Relaxed surfaces of NaP2GaSn (P63mc)

Miller indices refer to the conventional cell with roughly a = 3.9 Å, c = 16.6 Å. A slab's termination, or an adsorbate's site, needn't be the most stable one. Unless it was free, the lattice is the bulk crystal's, which may come from another functional.

A (0001) slab (4 Ga, 4 Na, 8 P and 4 Sn atoms), relaxed in r2SCAN with the first 10 atoms held:
20
Lattice="3.8578 0 0 0 6.6818 0 0 0 32.6441" pbc="T T F"
Sn 1.929 1.114 12.944
Sn 0 4.455 12.944
P 0 2.227 14.21
P 1.929 5.568 14.21
Na 0 0 16.322
Na 1.929 3.341 16.322
P 1.929 1.114 18.339
P 0 4.455 18.339
Ga 0 2.227 19.155
Ga 1.929 5.568 19.155
Na 0 6.672 7.776
P 0 2.226 9.419
P 1.929 5.588 9.467
Ga 0 4.428 10.201
Ga 1.929 1.158 10.259
Sn 0 2.194 21.85
Sn 1.929 5.595 21.883
P 0 4.442 23.113
P 1.929 1.115 23.156
Na 1.929 3.356 24.784

A (0001) slab (2 Ga, 2 Na, 4 P and 2 Sn atoms), relaxed in r2SCAN with the first 4 atoms held:
10
Lattice="3.8578 0 0 -1.9289 3.3409 0 0 0 30.5323" pbc="T T F"
Sn 1.929 1.114 12.944
P 0 2.227 14.21
Na 0 0 16.322
P 1.929 1.114 18.339
Na 0 0 7.45
P 0 2.227 9.408
Ga 1.929 1.114 10.253
Ga 0 2.227 19.15
Sn 0 2.227 21.832
P 1.929 1.114 22.986

A (10-17) slab (24 Ga, 24 Na, 48 P and 24 Sn atoms), relaxed in r2SCAN with the first 42 atoms held:
120
Lattice="7.7155 0 0 1.9289 29.4045 0 0 0 26.971" pbc="T T F"
Na 3.858 0.124 11.46
Na 7.716 0.124 11.46
Ga 1.929 18.758 12.026
Ga 5.787 18.758 12.026
P 1.929 10.447 12.143
P 5.787 10.447 12.143
Sn 3.858 23.053 12.149
Sn 7.716 23.053 12.149
P 1.929 2.233 12.39
P 5.787 2.233 12.39
Ga 3.858 3.613 12.363
Ga 7.716 3.613 12.363
Sn 1.929 7.908 12.486
Sn 5.787 7.908 12.486
Na 1.929 13.498 12.473
Na 5.787 13.498 12.473
P 1.929 24.706 12.481
P 5.787 24.706 12.481
P 1.929 16.492 12.727
P 5.787 16.492 12.727
Na 3.858 26.872 13.485
Na 7.716 26.872 13.485
Ga 3.858 16.101 14.051
Ga 7.716 16.101 14.051
P 3.858 7.789 14.169
P 7.716 7.789 14.169
Sn 1.929 20.395 14.174
Sn 5.787 20.395 14.174
Ga 1.929 0.956 14.389
Ga 5.787 0.956 14.389
P 1.929 28.98 14.415
P 5.787 28.98 14.415
Sn 3.858 5.25 14.512
Sn 7.716 5.25 14.512
Na 3.858 10.841 14.498
Na 7.716 10.841 14.498
P 3.858 22.049 14.506
P 7.716 22.049 14.506
P 3.858 13.835 14.752
P 7.716 13.835 14.752
Na 1.929 24.215 15.511
Na 5.787 24.215 15.511
Na 7.724 5.503 7.492
P 2.812 15.822 8.02
P 4.907 15.825 8.026
Sn 3.837 28.44 7.976
Sn 2.034 13.273 8.225
Sn 5.686 13.279 8.228
P 1.891 7.528 8.296
P 5.828 7.527 8.297
P 3.733 0.832 8.364
P 0.112 0.875 8.392
Sn 7.718 29.015 8.415
Na 2.026 18.642 8.485
Na 5.691 18.644 8.487
Ga 2.63 23.736 8.549
Ga 5.087 23.738 8.549
P 1.892 21.599 8.619
P 5.825 21.601 8.617
Ga 3.86 8.615 8.827
Ga 7.717 8.751 8.885
Na 1.97 2.737 9.522
Na 5.731 2.74 9.473
P 7.718 13.337 9.979
Ga 3.86 21.339 9.996
Ga 7.715 21.387 10.016
P 3.859 13.113 10.082
Sn 1.97 25.754 10.143
Sn 5.748 25.76 10.141
P 3.857 4.87 10.337
P 7.714 4.88 10.333
P 7.72 27.324 10.334
Ga 1.941 6.229 10.365
Ga 5.773 6.228 10.365
Sn 3.858 10.675 10.498
Sn 7.715 10.859 10.495
Na 7.716 16.127 10.536
P 3.856 27.404 10.458
Na 3.855 16.021 10.708
P 3.857 19.107 10.71
P 7.716 19.096 10.665
Ga 1.93 13.325 16.042
P 5.787 5.122 16.15
P 1.933 5.087 16.2
Ga 5.786 13.664 16.175
Sn 3.88 17.682 16.227
Sn 7.692 17.687 16.224
Na 5.79 8.083 16.261
P 7.697 26.355 16.369
Ga 5.732 27.688 16.443
P 1.93 19.343 16.521
P 5.784 19.379 16.533
P 3.765 26.44 16.454
Ga 1.839 27.857 16.519
Sn 1.974 2.49 16.627
Sn 5.891 2.558 16.561
Na 1.925 8.076 16.553
P 5.788 11.307 16.65
P 1.93 11.039 16.895
Na 3.881 21.563 17.573
Na 7.659 21.559 17.57
Ga 4.02 10.338 17.76
Ga 7.556 10.341 17.762
Sn 1.927 15.163 17.996
Ga 3.827 24.72 18.007
Ga 7.697 24.701 17.988
P 3.94 2.482 18.245
Sn 4.707 0.036 18.266
P 7.756 2.512 18.27
Na 3.972 5.542 18.414
Na 7.627 5.53 18.431
P 1.907 23.541 18.473
P 5.758 23.577 18.484
Sn 5.787 14.845 18.645
P 3.877 16.618 18.566
P 7.693 16.622 18.562
P 4.674 8.451 18.857
P 6.905 8.451 18.855
Sn 9.437 29.369 18.86
Na 1.928 18.457 19.42
